Relaxed structures from a DFT study of the reaction In* + BCl3(g) → [1 B in In's place]* + InCl3(g) at a top In atom (originally bonded to 5 O) on bare bixbyite In2O3(111)

They can include metastable forms and reference structures, such as a clean host or a free molecule. Learned potentials proposed many of the starting structures, and made any amorphous part.

A slab (BIn47O72), relaxed in r2SCAN+rVV10 with the first 40 atoms held:
120
Lattice="14.3236 0 0 -7.1618 12.4046 0 0 0 27.5" pbc="T T F"
O -0.072 6.263 6
O 1.769 9.211 6
O -1.705 9.331 6
O 3.417 6.011 6.369
O -3.668 6.436 6.37
O 0.243 12.359 6.369
O 10.505 0.03 6.508
O 8.788 2.981 6.468
O 1.933 3.287 6.508
O 5.347 3.3 6.468
O 7.343 6.12 6.468
O 9.039 9.083 6.508
In -0.003 8.268 6.784
In 6.966 1.944 6.857
In 9.152 5.06 6.857
In 5.36 5.396 6.857
In -1.804 5.543 6.966
In 3.259 8.071 6.965
In -1.463 11.191 6.966
In 10.611 2.016 7.104
In 3.6 2.203 7.105
In 1.517 5.307 7.093
In 7.267 8.181 7.105
In -3.327 8.433 7.094
In 1.802 11.065 7.093
In 0.326 2.225 7.333
In -5.4 11.005 7.333
In 5.066 11.575 7.333
O 1.904 0.682 7.372
O 12.775 1.308 7.37
O 6.798 10.41 7.373
O 5.116 0.781 7.595
O 11.085 4.04 7.595
O 5.277 7.579 7.595
O -0.346 4.232 7.854
O 3.665 9.989 7.854
O -3.326 10.585 7.854
O 1.596 7.308 8.069
O -1.633 7.364 8.07
O 0.03 10.133 8.069
O 7.171 2.217 8.98
O 5.43 5 9.006
O 8.8 5.154 8.953
O 10.502 1.806 9.231
O 7.486 8.219 9.233
O 3.529 2.404 9.261
O 1.933 4.862 9.366
O -3.924 8.279 9.351
O 1.973 11.647 9.371
O 0.322 1.996 9.473
O -5.597 11.155 9.466
O 5.285 11.698 9.465
In 5.346 1.262 9.729
In 10.517 3.997 9.735
In 2.061 0.842 9.814
In 12.582 1.376 9.824
In 5.594 7.132 9.775
In 6.854 10.232 9.839
In -0.021 4.172 9.95
In 7.154 4.158 10.006
In -3.59 10.304 9.95
In 3.592 10.352 9.977
In 1.758 6.907 10.129
In -2.061 7.429 10.114
In 0.314 10.422 10.11
In 8.699 1.138 10.187
In 8.958 6.984 10.204
In 3.773 4.282 10.3
O -1.953 3.413 10.534
O -0.307 6.314 10.475
O 1.908 9.002 10.471
O -1.571 9.515 10.473
O -3.247 12.334 10.508
O 5.197 9.055 10.599
O 6.824 0.04 10.692
O 10.833 5.882 10.719
O 3.803 6.475 10.725
O 8.859 3.206 10.948
O 7.112 6.092 10.975
O 5.565 3.062 11.189
O 1.75 1.017 11.896
O 12.756 1.019 11.886
O 7.151 10.635 11.873
O 0.23 4.083 12.052
O -3.827 10.09 12.064
O 3.496 10.764 12.082
O 3.058 4.336 12.315
O 8.988 0.734 12.43
O 9.189 7.508 12.367
B 5.517 2.401 12.461
O 0.359 10.24 12.533
In -0.338 6.087 12.62
O 1.534 7.003 12.59
O -1.938 7.575 12.572
In 2.115 9.122 12.609
In -1.772 9.625 12.61
In -3.733 12.262 12.735
In -1.543 3.011 12.842
In -0.115 12.39 12.815
O 4.365 1.813 12.858
In 1.767 2.878 12.863
In 10.685 6.062 12.851
In 3.747 6.285 12.898
In 5.373 9.674 12.887
In 11.074 0.247 12.982
In 8.906 2.913 13.026
In 8.646 9.559 12.982
O 6.754 2.145 13.088
In 7.305 6.421 13.112
In 0.051 0.07 13.155
O 8.928 4.969 13.444
O 3.814 8.333 13.449
O 10.871 2.307 13.529
O -1.953 5.014 13.461
O 5.526 5.579 13.542
O -1.866 11.513 13.484
O 6.972 8.466 13.618
O 0.144 2.085 13.918
O -5.36 11.462 13.89
O 5.425 11.55 13.95
